Relaxed point defects in InTa7O19 (P-6c2)

Each is one defect in a periodic cell, named by the atoms that it adds and removes. Nearby atoms may have rearranged, and its site needn't be the most stable one. Unless it was free, the lattice is the bulk crystal's, which may come from another functional.

Ta in place of one O atom (In6O113Ta43, charge +3), loosely relaxed in r2SCAN:
162
Lattice="9.2849 5.3606 0 0 10.7213 0 0 0 20.0114" pbc="T T T"
Ta 0.004 3.588 0.048
Ta 3.106 8.925 0.009
In 9.283 16.065 0.013
O 1.679 3.948 1.107
O 5.071 4.826 1.115
O 2.566 7.319 1.126
O 8.767 7.316 1.104
O 4.774 9.262 1.096
O 1.97 10.196 1.115
O 8.152 10.223 1.084
O 5.681 12.687 1.089
O 7.85 14.65 1.108
O 3.103 5.359 2.825
O 0.011 10.72 2.764
O 6.202 10.715 2.754
O 3.852 3.076 3.019
O 6.977 5.812 3.045
O 4.674 7.151 3.024
O 3.859 11.169 3.036
O 7.783 12.523 3.016
O 1.562 1.768 3.104
Ta 1.999 3.711 3.124
Ta 5.096 5.229 3.111
O 0.779 5.848 3.109
Ta 8.439 7.145 3.119
Ta 2.26 7.151 3.131
O 6.953 8.443 3.066
O 0.782 8.488 3.092
Ta 5.097 9.08 3.084
Ta 1.982 10.558 3.11
Ta 8.189 10.609 3.089
Ta 5.32 12.501 3.076
Ta 8.172 14.452 3.095
O 0.006 3.582 3.196
O 3.116 8.933 3.207
O 6.192 14.283 3.299
O 2.02 3.938 5.01
O 4.838 5.173 5.009
O 8.659 6.979 5.023
O 5.037 9.255 5.035
O 7.897 10.477 4.976
O 5.549 12.26 4.972
O 8.21 14.771 5.008
O 2.503 7.153 5.072
O 1.821 10.381 5.078
O 6.082 3.582 6.681
O 0.061 3.615 6.758
Ta 8.154 10.561 6.837
O 3.916 10.967 6.845
Ta 5.347 12.457 6.831
Ta 8.089 14.454 6.846
Ta 2.055 3.615 6.882
Ta 5.11 5.325 6.879
O 0.679 5.959 6.943
Ta 2.18 7.083 6.922
Ta 8.499 7.178 6.891
O 7.02 8.559 6.919
Ta 5.091 9.137 6.887
Ta 1.939 10.474 6.927
O 7.694 12.533 6.883
O 1.442 1.688 6.995
O 3.75 2.808 6.985
O 7.002 5.836 6.99
O 4.726 7.205 6.99
O 0.814 8.587 6.983
O 3.102 5.302 7.089
O 6.217 10.724 7.353
O 3.112 8.853 7.492
O 9.245 16.05 7.451
O 7.537 14.524 8.818
O 1.679 3.941 8.861
O 4.939 4.805 8.866
O 8.634 7.54 8.938
O 8.261 10.361 8.914
O 5.525 12.614 8.912
O 2.523 7.047 8.997
O 5.069 9.187 9.124
O 2.368 10.515 9.093
In 8.645 5.367 9.767
Ta 3.305 8.724 9.752
Ta 0.006 3.712 9.936
Ta 5.985 3.487 9.985
In 6.308 10.794 9.959
In 3.059 5.258 10.077
Ta 1.804 11.079 10.903
O 1.007 2.106 11.087
O 4.351 3.799 11.109
O 7.017 4.772 11.131
O 1.136 4.868 11.143
O 3.802 7.4 11.101
O 1.674 9.107 11.127
O 7.707 9.315 11.125
O 3.88 10.382 11.097
O 6.692 12.67 11.109
O 0.159 10.76 12.544
O 3.16 5.364 12.73
O 6.16 10.791 12.667
O 7.869 7.163 13.001
O 5.424 8.571 12.99
O 8.491 13.94 13.011
Ta 7.323 5.2 13.078
O 5.561 5.985 13.101
O 1.534 7.136 13.053
Ta 4.024 7.143 13.117
Ta 7.287 9.178 13.114
Ta 4.248 10.511 13.117
O 8.541 11.226 13.064
O 4.32 12.447 13.052
Ta 7.119 12.548 13.109
O 2.216 3.154 13.218
Ta 4.124 3.617 13.163
Ta 1.179 5.216 13.155
Ta 1.149 9.024 13.168
Ta 0.699 1.875 13.282
O 6.114 3.554 13.255
O 9.242 9.012 13.348
O 3.112 8.947 13.353
O 0.783 1.458 15.042
O 4.151 4.026 15.013
O 7.609 5.119 14.955
O 1.434 5.168 15.021
O 3.771 6.981 14.997
O 1.065 9.366 15.004
O 7.198 9.381 14.982
O 4.407 10.538 15.006
O 6.804 12.316 14.966
O 0.021 3.547 16.62
O 6.209 3.587 16.71
O 3.089 8.943 16.749
Ta 4.229 3.748 16.9
Ta 1.124 5.194 16.913
Ta 7.337 5.216 16.867
O 7.74 7.15 16.941
Ta 3.982 7.153 16.89
Ta 1.102 9.037 16.93
Ta 7.324 9.085 16.901
Ta 4.21 10.592 16.913
O 8.506 11.144 16.936
Ta 7.029 12.495 16.873
O 8.515 13.807 16.925
Ta 0.897 1.791 17.001
O 2.336 3.14 16.989
O 5.448 5.826 16.954
O 1.507 7.135 16.977
O 5.44 8.474 16.951
O 2.378 11.245 17.044
O 4.664 12.53 16.959
O 3.106 5.381 17.29
O 0.02 10.709 17.255
O 6.186 10.718 17.289
O 0.551 1.975 18.927
O 4.557 3.927 18.906
O 1.101 4.806 18.899
O 7.331 4.826 18.884
O 3.628 7.342 18.913
O 1.436 9.265 18.916
O 7.673 9.254 18.886
O 4.217 10.19 18.921
O 6.736 12.707 18.886
Ta 6.201 3.581 19.989
In 3.114 5.365 20
In 6.193 10.735 19.974

Ta in place of one O atom (In6O113Ta43, charge +5), loosely relaxed in r2SCAN:
162
Lattice="9.2849 5.3606 0 0 10.7213 0 0 0 20.0114" pbc="T T T"
In 3.246 5.479 0
Ta 0.299 3.725 0.21
In 6.035 10.784 0.196
Ta 7.279 5.806 0.746
O 8.028 10.204 0.726
O 8.152 7.469 0.915
O 2.015 3.958 1.027
O 5.261 5.117 1.047
O 2.661 7.324 1.116
O 4.899 9.162 1.12
O 2.27 10.165 1.129
O 5.417 12.775 1.053
O 7.519 14.547 1.061
O 0.067 3.615 2.51
O 0.029 0.019 2.587
O 6.152 10.747 2.618
O 3.141 5.46 2.761
O 7.053 5.843 2.809
O 7.716 12.501 2.939
O 0.789 5.761 3.01
O 0.736 8.428 2.958
O 1.456 1.869 3.052
O 3.905 3.271 3.086
Ta 2.01 3.859 3.132
O 4.874 7.146 3.111
Ta 2.21 7.212 3.122
Ta 2.056 10.634 3.09
Ta 8.134 10.56 3.058
O 3.794 11.394 3.083
Ta 5.348 12.556 3.129
Ta 8.189 14.427 3.099
Ta 5.038 5.181 3.193
Ta 8.613 7.211 3.166
O 7.135 8.601 3.192
Ta 5.172 9.004 3.159
O 6.206 3.612 3.31
O 3.165 8.959 3.27
O 1.699 10.483 4.942
O 8.052 10.485 4.896
O 8.232 14.731 4.932
O 1.913 4.001 4.966
O 4.859 5.206 5.034
O 2.444 6.977 4.972
O 8.651 7.062 4.965
O 5.176 9.452 4.993
O 5.592 12.314 4.976
O 0.024 3.589 6.702
O 6.173 3.622 6.714
O 3.09 8.938 6.681
O 1.541 1.789 6.94
O 3.817 3.042 6.913
Ta 2.002 3.727 6.92
O 0.757 5.831 6.948
Ta 2.206 7.153 6.888
O 0.745 8.468 6.919
O 6.992 8.561 6.924
Ta 5.064 9.154 6.884
Ta 1.97 10.577 6.854
Ta 8.168 10.57 6.892
O 3.882 11.157 6.914
Ta 5.327 12.537 6.87
O 7.739 12.515 6.864
Ta 8.158 14.443 6.884
Ta 5.123 5.329 6.959
O 6.971 5.906 6.962
O 4.702 7.221 6.997
Ta 8.459 7.191 6.964
O 3.114 5.372 7.21
O 9.273 5.366 7.159
O 6.199 10.761 7.333
O 1.664 3.889 8.883
O 5.074 4.874 8.904
O 2.553 7.357 8.866
O 8.765 7.352 8.892
O 4.72 9.325 8.904
O 1.937 10.193 8.863
O 8.255 10.224 8.862
O 5.657 12.739 8.875
O 7.838 14.659 8.865
In 6.142 10.77 9.902
In 0.011 0.01 10.014
Ta 0.037 3.618 10.02
Ta 6.174 3.579 10.01
In 3.081 5.408 10.014
Ta 3.077 8.964 9.99
O 7.508 9.289 10.977
O 0.504 1.97 11.112
O 4.504 3.902 11.068
O 7.309 4.826 11.1
O 1.111 4.879 11.067
O 3.573 7.349 11.078
O 1.435 9.324 11.129
O 4.177 10.215 11.14
O 6.706 12.668 11.106
O 3.038 5.343 12.665
O 9.248 5.379 12.804
O 5.385 8.335 12.912
Ta 7.162 8.949 12.871
O 6.167 10.716 12.855
O 8.606 11.341 12.986
O 4.458 12.538 12.954
O 2.229 3.174 13.142
Ta 4.169 3.735 13.071
Ta 7.273 5.125 13.097
Ta 1.097 5.199 13.14
O 5.353 5.733 13.057
Ta 3.862 7.116 13.08
O 7.686 7.083 13.061
O 1.58 7.168 13.081
O 9.172 8.98 13.074
Ta 1.129 9.121 13.12
Ta 4.147 10.66 13.11
O 2.239 11.194 13.137
Ta 7.101 12.475 13.089
O 8.49 13.913 13.095
Ta 0.765 1.82 13.153
O 6.147 14.231 13.199
O 3.109 8.961 13.334
O 7.276 9.285 14.809
O 4.197 3.881 15.022
O 1.24 5.086 15.048
O 3.666 6.863 14.968
O 1.036 9.423 15.035
O 4.489 10.555 15.024
O 6.806 12.451 15.042
O 0.52 1.785 15.087
O 7.438 5.036 15.056
Ta 7.141 8.924 16.556
O 3.158 8.977 16.694
O 5.31 5.614 16.814
Ta 3.845 7.101 16.822
O 5.439 8.223 16.825
O 2.188 3.223 16.923
Ta 4.163 3.78 16.875
Ta 7.306 5.122 16.897
Ta 1.091 5.233 16.941
O 1.643 7.196 16.937
Ta 1.165 9.16 16.877
Ta 4.175 10.682 16.884
Ta 7.108 12.462 16.887
Ta 0.733 1.875 16.966
O 7.763 7.077 16.978
O 2.246 11.203 16.991
O 8.672 11.488 16.95
O 4.549 12.546 16.98
O 8.44 14.014 16.985
O 9.044 9.07 17.074
O 6.298 10.59 17.191
O 3.039 5.357 17.416
O 6.153 14.22 17.41
O 9.276 5.392 17.486
O 3.825 7.298 18.904
O 1.7 9.177 18.861
O 4.346 10.195 18.883
O 0.666 2.243 19.039
O 0.992 5.012 19.004
O 6.81 5.216 19.005
O 6.737 12.43 18.969
O 4.251 3.785 19.057
Ta 5.982 14.056 19.718
In 0.566 10.693 19.862
Ta 3.277 8.855 19.995

Ta in place of one O atom (In6O113Ta43, charge +7), loosely relaxed in r2SCAN:
162
Lattice="9.2849 5.3606 0 0 10.7213 0 0 0 20.0114" pbc="T T T"
Ta 6.169 3.573 0.023
Ta 9.283 8.956 0.017
In 6.189 10.739 0.004
In 3.093 5.353 0.055
In 9.264 5.36 0.138
Ta 3.115 8.915 0.11
O 1.663 3.978 1.106
O 5.032 4.804 1.118
O 2.572 7.345 1.15
O 8.744 7.333 1.063
O 4.769 9.252 1.133
O 2.055 10.236 1.132
O 8.119 10.27 1.05
O 5.639 12.697 1.125
O 7.805 14.639 1.11
O 0.001 0.03 2.637
O 3.075 5.377 2.821
O 6.204 10.726 2.821
O 6.972 5.769 3.048
O 6.878 8.343 2.998
Ta 8.217 10.721 3.031
O 7.825 12.592 2.986
O 1.514 1.805 3.148
O 3.83 3.149 3.103
Ta 1.937 3.746 3.123
Ta 5.057 5.197 3.139
O 0.794 5.903 3.094
O 4.597 7.138 3.092
Ta 8.402 7.168 3.066
O 0.805 8.572 3.14
O 9.222 8.987 3.125
Ta 5.114 9.066 3.121
Ta 1.96 10.582 3.127
O 3.81 11.238 3.06
Ta 5.263 12.514 3.087
Ta 8.157 14.514 3.13
Ta 2.296 7.192 3.188
O 3.126 8.976 3.232
O 6.18 14.281 3.342
O 1.849 4.063 5.007
O 4.828 5.201 5.045
O 8.581 7.059 4.987
O 7.98 10.531 4.964
O 5.602 12.292 4.976
O 8.236 14.867 5.046
O 2.483 7.192 5.132
O 5.028 9.262 5.051
O 1.806 10.415 5.091
O 1.338 1.774 6.722
Ta 2.027 3.665 6.838
O 6.097 3.654 6.755
Ta 8.47 7.253 6.83
Ta 8.121 10.669 6.796
O 3.919 10.978 6.784
Ta 5.333 12.533 6.798
O 3.71 2.83 6.879
Ta 5.099 5.382 6.896
O 6.998 8.642 6.854
Ta 5.064 9.194 6.902
Ta 1.937 10.585 6.918
O 7.705 12.624 6.887
Ta 8.114 14.542 6.884
O 7.008 5.899 7.011
O 0.673 6.04 7.025
Ta 2.173 7.158 6.967
O 4.649 7.27 7.03
O 0.82 8.682 6.972
O 0.01 3.716 7.058
O 3.095 5.322 7.113
O 6.196 10.802 7.369
O 9.272 5.438 7.622
O 3.046 8.959 7.693
O 1.734 3.781 8.887
O 4.983 4.839 8.902
O 2.482 11.505 8.89
O 5.518 12.742 8.873
O 7.681 14.629 8.92
O 8.478 7.566 8.955
O 8.13 10.547 9.009
O 2.64 6.897 9.055
O 5.141 9.149 9.134
In 8.492 5.68 9.792
Ta 3.459 8.465 9.789
Ta 9.18 9.192 9.768
In 6.162 10.917 9.923
Ta 6.069 3.518 9.982
In 3.063 4.994 9.986
O 1.909 9.46 10.4
Ta 2.442 11.304 10.651
O 0.681 1.393 10.981
O 4.404 3.717 11.108
O 1.157 4.753 11.109
O 7.103 4.907 11.148
O 4.245 10.69 11.057
O 6.683 12.703 11.09
O 3.919 7.395 11.244
O 7.933 9.064 11.186
O 2.51 2.169 12.5
O 6.348 10.568 12.572
O 3.107 5.121 12.814
O 0.096 10.609 12.845
O 1.793 7.266 12.872
O 2.568 10.053 12.885
O 8.61 11.364 12.922
O 7.837 7.053 13.049
Ta 4.078 3.337 13.106
Ta 1.068 5.381 13.057
O 5.282 8.533 13.115
Ta 7.39 8.953 13.108
Ta 6.965 12.441 13.125
O 8.409 13.866 13.085
Ta 0.715 1.734 13.188
O 6.046 3.529 13.199
Ta 7.357 5.041 13.187
Ta 4.065 6.878 13.204
O 4.833 12.234 13.239
O 0.158 3.56 13.305
O 5.582 5.907 13.322
Ta 4.442 10.328 13.263
Ta 1.009 8.934 13.402
O 1.023 1.457 14.949
O 3.932 3.693 14.902
O 1.296 5.298 14.907
O 7.263 9.313 14.919
O 7.653 5.04 15.01
O 3.659 7.213 14.979
O 6.893 12.237 14.973
O 4.324 10.32 15.084
O 1.107 9.02 15.17
O 0.018 3.481 16.481
O 6.173 14.277 16.577
Ta 4.224 3.756 16.903
Ta 1.113 5.087 16.867
Ta 7.346 5.159 16.946
O 5.427 5.758 16.891
O 7.789 7.094 16.947
O 5.496 8.384 16.921
O 3.019 8.924 16.947
Ta 7.353 9.073 16.899
O 8.437 11.028 16.908
Ta 6.954 12.441 16.915
O 4.712 12.505 16.943
Ta 0.865 1.752 16.999
O 2.299 3.189 16.993
O 3.094 5.405 16.986
Ta 4.034 7.174 16.959
Ta 4.136 10.599 17.039
O 0.076 10.643 17.143
O 8.407 13.787 17.078
O 1.336 7.014 17.192
Ta 1.019 8.846 17.191
O 2.434 11.374 17.193
O 6.144 10.651 17.27
O 0.551 1.98 18.903
O 4.516 3.937 18.856
O 1.107 4.767 18.85
O 7.288 4.823 18.895
O 3.63 7.255 18.916
O 7.691 9.208 18.857
O 6.665 12.682 18.909
O 4.257 10.161 18.967
O 1.334 9.235 19.068

Ta in place of one O atom (In6O113Ta43, charge +2, atomic moments summing to 0.8 μB), loosely relaxed in r2SCAN:
162
Lattice="9.2849 5.3606 0 0 10.7213 0 0 0 20.0114" pbc="T T T"
O 5.251 4.768 1.115
O 8.625 7.216 1.056
O 4.775 9.399 1.146
O 8.159 10.19 1.137
O 1.925 10.307 1.093
O 5.718 12.639 1.143
O 7.935 14.552 1.118
O 1.414 3.636 1.181
O 2.615 7.581 1.158
O 3.129 5.491 2.56
O 0.035 10.674 2.796
O 7.077 8.555 2.941
O 3.612 11.529 2.915
O 3.848 3.293 3.045
Ta 1.947 3.932 2.957
O 0.806 5.692 2.978
O 4.804 7.124 3.019
Ta 8.382 7.08 2.988
O 0.726 8.373 3.048
Ta 8.134 10.521 3.033
O 6.11 10.734 2.99
Ta 5.059 5.146 3.084
O 6.973 5.727 3.056
Ta 2.218 7.213 3.069
Ta 5.134 8.981 3.096
Ta 1.987 10.616 3.097
Ta 5.256 12.533 3.116
Ta 8.164 14.414 3.115
O 7.82 12.431 3.193
O 3.128 9.032 3.272
O 6.198 14.232 3.302
O 1.207 1.997 3.432
Ta 0.27 3.171 4.973
O 2.072 4.13 5.001
O 4.832 5.109 4.999
O 2.486 7.009 4.954
O 5.168 9.237 4.989
O 8.267 10.078 5.044
O 1.695 10.469 4.978
O 5.342 12.369 5.018
O 8.215 14.734 5.013
O 8.319 6.927 5.058
O 1.35 1.902 6.547
O 3.127 9.03 6.688
O 6.177 14.215 6.765
Ta 5.033 5.144 6.886
O 0.836 5.784 6.924
O 4.613 7.123 6.891
Ta 2.287 7.227 6.852
O 0.804 8.537 6.91
Ta 5.111 9.001 6.891
Ta 1.908 10.582 6.86
Ta 5.161 12.509 6.91
O 7.926 12.548 6.941
Ta 8.152 14.501 6.888
O 3.817 3.25 6.981
Ta 1.946 3.898 7.028
O 6.928 5.709 7.04
O 6.17 10.741 6.985
Ta 8.334 7.097 7.082
O 9.206 8.953 7.068
Ta 8.15 10.718 7.057
O 3.636 11.403 7.092
O 6.874 8.334 7.179
O 9.277 5.366 7.328
O 3.102 5.452 7.347
O 2.568 7.449 8.839
O 4.748 9.366 8.84
O 5.07 4.814 8.925
O 1.949 10.243 8.898
O 8.116 10.33 8.932
O 5.671 12.627 8.865
O 7.866 14.573 8.917
O 1.737 3.874 8.98
O 8.74 7.226 9.022
Ta 3.076 8.972 9.976
Ta 6.205 14.27 9.995
Ta 0.022 3.549 10.119
In 3.166 5.351 10.11
In 6.146 10.746 10.106
In 9.277 16.008 10.075
O 0.615 2.036 11.137
O 4.561 3.868 11.124
O 7.293 4.813 11.102
O 1.086 4.853 11.111
O 3.629 7.332 11.066
O 1.439 9.249 11.092
O 7.64 9.238 11.077
O 4.209 10.212 11.085
O 6.72 12.692 11.102
O 3.102 5.353 12.672
O 0.008 10.723 12.666
O 6.2 10.714 12.661
O 5.432 5.82 13.039
O 7.728 7.15 13.038
O 5.424 8.466 13.034
O 8.53 13.816 13.035
O 2.326 3.133 13.103
Ta 4.225 3.714 13.133
Ta 7.311 5.217 13.115
O 1.547 7.136 13.071
Ta 3.954 7.142 13.101
Ta 1.11 9.063 13.115
Ta 7.302 9.076 13.128
Ta 4.223 10.576 13.108
O 2.349 11.202 13.059
O 8.535 11.167 13.058
O 4.635 12.509 13.057
Ta 7.066 12.492 13.121
Ta 0.876 1.772 13.152
Ta 1.14 5.197 13.163
O 3.099 8.937 13.221
O 0.003 3.569 13.269
O 6.209 14.289 13.297
O 0.62 1.584 15.013
O 4.166 4.048 15.01
O 1.411 5.104 15.034
O 7.611 5.133 14.992
O 3.724 6.952 14.985
O 1.069 9.371 14.986
O 7.244 9.354 14.993
O 4.519 10.467 14.974
O 6.846 12.27 14.988
O 9.274 8.898 16.736
O 3.086 8.962 16.698
O 6.24 14.287 16.687
Ta 0.902 1.767 16.887
Ta 4.247 3.729 16.89
Ta 1.139 5.17 16.925
Ta 7.308 5.227 16.874
O 5.405 5.801 16.946
Ta 3.93 7.153 16.87
O 5.398 8.482 16.913
Ta 1.105 9.05 16.872
Ta 7.293 9.069 16.877
Ta 4.237 10.577 16.857
O 2.383 11.244 16.941
O 4.656 12.521 16.91
Ta 7.07 12.484 16.874
O 8.562 13.764 16.938
O 2.33 3.159 16.965
O 1.589 7.121 16.963
O 7.662 7.145 16.981
O 8.544 11.148 16.958
O 0.011 10.711 17.223
O 6.199 10.713 17.243
O 3.112 5.363 17.423
O 0.51 1.919 18.89
O 4.7 3.832 18.861
O 0.992 4.74 18.912
O 7.374 4.785 18.885
O 3.682 7.506 18.879
O 7.52 9.248 18.932
O 1.449 9.302 18.879
O 4.233 10.291 18.892
O 6.781 12.624 18.897
In 3.307 5.466 19.874
Ta 9.208 8.866 19.905
In 6.152 10.748 19.938
Ta 3.104 9.037 19.979
Ta 6.265 14.243 19.995
In 9.278 16.02 19.965

Ta in place of one O atom (In6O113Ta43, charge +6, atomic moments summing to 0.8 μB), loosely relaxed in r2SCAN:
162
Lattice="9.2849 5.3606 0 0 10.7213 0 0 0 20.0114" pbc="T T T"
Ta 0.296 3.714 0.214
In 6.022 10.77 0.193
O 8.019 10.172 0.681
Ta 7.128 5.804 0.786
O 8.159 7.396 0.889
O 2.012 3.953 1.031
O 5.233 5.27 1.033
O 5.446 12.802 1.036
O 7.559 14.617 1.031
O 2.641 7.328 1.115
O 4.882 9.148 1.118
O 2.245 10.221 1.099
O 0.032 0.025 2.546
O 0.06 3.617 2.478
O 6.153 10.754 2.596
O 3.135 5.462 2.766
O 7.044 5.848 2.84
O 7.719 12.513 2.928
O 0.786 5.763 3.006
O 0.739 8.438 2.975
O 1.452 1.877 3.055
O 3.903 3.282 3.091
Ta 2.001 3.862 3.134
Ta 2.213 7.216 3.131
Ta 2.053 10.644 3.094
Ta 8.134 10.569 3.056
O 3.795 11.4 3.065
Ta 5.349 12.563 3.124
Ta 8.201 14.437 3.115
O 6.203 3.628 3.241
Ta 5.017 5.187 3.247
O 4.856 7.154 3.15
Ta 8.612 7.21 3.157
O 7.132 8.599 3.162
O 3.159 8.972 3.24
Ta 5.169 9.012 3.165
O 1.696 10.495 4.936
O 8.046 10.485 4.884
O 8.218 14.742 4.931
O 1.911 4.005 4.967
O 2.447 6.984 4.974
O 8.652 7.069 4.955
O 5.173 9.467 4.986
O 5.593 12.343 4.965
O 4.847 5.192 5.062
O 0.025 3.595 6.696
O 6.171 3.632 6.72
O 3.089 8.942 6.669
O 1.539 1.794 6.942
O 3.816 3.045 6.926
Ta 2.004 3.732 6.922
O 0.753 5.836 6.943
Ta 2.2 7.159 6.895
O 0.74 8.472 6.921
O 6.993 8.569 6.91
Ta 5.063 9.159 6.885
Ta 1.973 10.583 6.858
Ta 8.166 10.573 6.892
O 3.882 11.165 6.904
Ta 5.328 12.545 6.872
O 7.735 12.519 6.854
Ta 8.155 14.446 6.898
Ta 5.127 5.338 6.999
O 6.973 5.913 6.964
O 4.706 7.227 7.002
Ta 8.463 7.197 6.96
O 9.274 5.371 7.146
O 3.113 5.379 7.218
O 6.197 10.766 7.325
O 1.66 3.9 8.884
O 5.076 4.883 8.924
O 2.55 7.365 8.867
O 8.763 7.355 8.889
O 4.716 9.331 8.898
O 1.935 10.195 8.861
O 8.249 10.226 8.859
O 5.661 12.741 8.873
O 7.84 14.659 8.866
In 6.137 10.764 9.903
Ta 0.03 3.62 10.011
Ta 6.175 3.571 10.022
In 3.071 5.408 10.021
Ta 3.074 8.966 9.994
In 0.013 10.726 10.013
O 7.514 9.29 10.982
O 0.508 1.965 11.106
O 4.504 3.889 11.071
O 7.314 4.819 11.101
O 1.107 4.873 11.072
O 3.572 7.347 11.08
O 1.437 9.323 11.134
O 4.185 10.211 11.142
O 6.707 12.659 11.105
O 3.041 5.34 12.663
O 9.252 5.374 12.811
O 5.39 8.333 12.919
Ta 7.169 8.948 12.877
O 6.171 10.711 12.866
O 8.609 11.335 12.989
O 4.465 12.533 12.961
Ta 0.773 1.816 13.125
O 2.236 3.169 13.14
Ta 4.174 3.73 13.069
Ta 7.277 5.123 13.096
Ta 1.1 5.196 13.136
O 5.354 5.729 13.061
Ta 3.868 7.114 13.077
O 7.689 7.08 13.054
O 1.582 7.163 13.093
O 9.178 8.974 13.082
Ta 1.132 9.116 13.127
Ta 4.151 10.655 13.111
O 2.243 11.191 13.133
Ta 7.105 12.472 13.081
O 8.495 13.907 13.098
O 6.151 14.229 13.199
O 3.111 8.956 13.339
O 7.294 9.274 14.823
O 4.198 3.879 15.028
O 3.668 6.858 14.972
O 1.038 9.422 15.048
O 4.482 10.545 15.03
O 6.795 12.446 15.034
O 0.527 1.771 15.08
O 7.447 5.027 15.056
O 1.242 5.065 15.053
Ta 7.148 8.919 16.568
O 3.156 8.967 16.721
O 5.32 5.603 16.83
Ta 3.853 7.093 16.817
O 5.45 8.209 16.833
Ta 0.733 1.86 16.933
O 2.179 3.215 16.933
Ta 4.164 3.771 16.872
Ta 7.312 5.11 16.892
Ta 1.093 5.214 16.935
Ta 1.161 9.139 16.886
Ta 4.171 10.675 16.885
O 8.669 11.458 16.926
Ta 7.11 12.444 16.866
O 7.778 7.062 16.958
O 1.638 7.183 16.951
O 2.237 11.194 16.996
O 4.54 12.541 16.991
O 8.442 14 16.975
O 9.046 9.048 17.15
O 6.288 10.584 17.189
O 3.043 5.349 17.42
O 6.155 14.202 17.409
O 9.276 5.382 17.541
O 3.807 7.303 18.903
O 1.66 9.185 18.887
O 4.335 10.192 18.89
O 1.024 5 19.023
O 6.879 5.183 19.007
O 6.755 12.406 18.955
O 0.717 2.173 19.09
O 4.279 3.796 19.072
Ta 6.01 14.028 19.671
In 0.663 10.824 19.816
In 3.184 5.481 19.979
Ta 3.266 8.843 19.997

Ta in place of one In atom (In5O114Ta43, charge +2), loosely relaxed in r2SCAN:
162
Lattice="9.2849 5.3606 0 0 10.7213 0 0 0 20.0114" pbc="T T T"
Ta 0.011 3.518 0.216
Ta 6.236 3.606 0.217
Ta 3.043 8.955 0.212
O 1.853 3.878 0.992
O 5.008 5.032 0.993
O 8.763 6.959 1.017
O 2.434 7.178 0.992
O 4.879 9.29 0.984
O 8.09 10.306 0.99
O 1.655 10.377 1.015
O 5.607 12.561 0.979
O 8.164 14.828 1.012
O 6.254 14.316 2.548
O 9.279 8.86 2.563
O 3.034 8.973 2.568
O 3.095 5.363 2.768
O 6.189 10.709 2.771
O 1.671 1.821 3.02
O 3.935 3.178 3.036
O 0.785 5.721 3.045
O 6.898 5.871 3.032
O 4.582 7.172 3.037
O 0.711 8.336 3.009
O 6.945 8.502 3.013
O 3.914 11.169 3.016
O 7.698 12.474 3.025
Ta 1.994 3.753 3.065
Ta 5.049 5.213 3.062
Ta 2.238 7.124 3.06
Ta 8.355 7.104 3.086
Ta 5.043 9.108 3.069
Ta 8.154 10.532 3.071
O 0.012 10.714 3.08
Ta 1.995 10.674 3.083
Ta 5.386 12.515 3.068
Ta 8.234 14.407 3.084
O 1.859 3.92 4.938
O 4.962 5.007 4.937
O 2.471 7.154 4.931
O 8.656 7.202 4.937
O 4.94 9.301 4.934
O 8.043 10.339 4.938
O 1.916 10.354 4.934
O 5.588 12.516 4.936
O 8.008 14.607 4.938
O 0.003 3.58 6.85
O 6.181 3.571 6.848
O 3.102 8.926 6.842
O 1.558 1.775 6.897
O 3.833 3.074 6.917
Ta 1.98 3.717 6.883
Ta 5.086 5.227 6.882
O 0.765 5.841 6.905
O 6.971 5.821 6.894
O 4.678 7.143 6.909
Ta 2.235 7.152 6.878
Ta 8.433 7.16 6.88
O 0.755 8.472 6.898
O 6.939 8.451 6.921
Ta 5.075 9.084 6.884
Ta 1.987 10.568 6.877
Ta 8.18 10.586 6.887
O 3.864 11.183 6.916
Ta 5.325 12.512 6.885
O 7.766 12.506 6.92
Ta 8.158 14.446 6.879
O 3.097 5.357 7.045
O -0.001 10.719 7.071
O 6.193 10.721 7.064
O 1.677 3.964 8.88
O 5.016 4.832 8.876
O 2.594 7.292 8.875
O 8.778 7.297 8.88
O 4.775 9.307 8.879
O 1.933 10.193 8.877
O 8.123 10.205 8.878
O 5.674 12.653 8.879
O 7.864 14.674 8.882
In 0.001 0 10.019
Ta 3.109 8.934 10.021
Ta 9.279 8.949 10.022
Ta 6.182 14.284 10.022
In 3.095 5.364 10.087
In 6.189 10.722 10.091
O 0.531 1.986 11.125
O 4.575 3.92 11.145
O 1.102 4.802 11.145
O 7.3 4.828 11.126
O 3.602 7.363 11.142
O 1.449 9.271 11.123
O 7.664 9.275 11.129
O 4.199 10.168 11.128
O 6.703 12.722 11.13
O 6.185 10.721 12.71
O 3.094 5.369 12.762
O 0.004 10.722 12.772
O 7.637 7.176 13.044
O 2.412 11.273 13.039
O 8.525 13.75 13.043
Ta 0.925 1.77 13.118
O 2.338 3.164 13.12
Ta 7.293 5.274 13.121
O 5.388 5.816 13.116
O 1.546 7.117 13.112
O 5.376 8.516 13.14
Ta 1.06 9.021 13.116
O 8.501 11.121 13.142
O 4.694 12.533 13.138
Ta 4.25 3.763 13.21
Ta 1.129 5.156 13.212
Ta 3.906 7.168 13.209
Ta 7.305 9.109 13.2
Ta 4.235 10.563 13.201
Ta 7.016 12.49 13.203
O 3.049 8.963 13.342
O 0.002 3.53 13.356
O 6.229 3.603 13.359
O 0.665 1.539 15.019
O 7.619 5.173 15.022
O 1 9.367 15.017
O 4.135 4.015 15.098
O 1.41 5.137 15.097
O 3.736 6.94 15.093
O 7.218 9.371 15.082
O 4.502 10.507 15.081
O 6.836 12.29 15.085
O 0.027 3.578 16.699
O 6.174 3.605 16.711
O 3.079 8.914 16.699
Ta 0.851 1.787 16.875
Ta 7.304 5.215 16.877
O 7.78 7.155 16.941
Ta 1.118 9.081 16.875
O 2.303 11.14 16.938
O 8.491 13.877 16.931
O 2.342 3.055 17.046
Ta 4.2 3.675 16.997
Ta 1.089 5.233 16.997
O 5.477 5.896 17.046
O 1.468 7.16 17.049
Ta 3.988 7.164 16.996
O 5.415 8.546 17.029
Ta 7.341 9.095 16.998
Ta 4.201 10.535 16.997
O 8.47 11.15 17.033
O 4.674 12.482 17.032
Ta 7.026 12.538 16.998
O 3.098 5.362 17.51
O 9.282 5.361 17.487
O 6.188 10.729 17.648
O 4.701 3.851 18.935
O 0.978 4.718 18.931
O 3.599 7.513 18.929
O 3.93 10.198 18.944
O 6.868 12.939 18.945
O 0.565 1.834 18.976
O 7.411 4.938 18.975
O 7.762 9.038 18.951
O 1.298 9.312 18.977
Ta 9.281 5.36 19.716
In 3.104 5.358 19.915
In 6.2 10.713 19.943
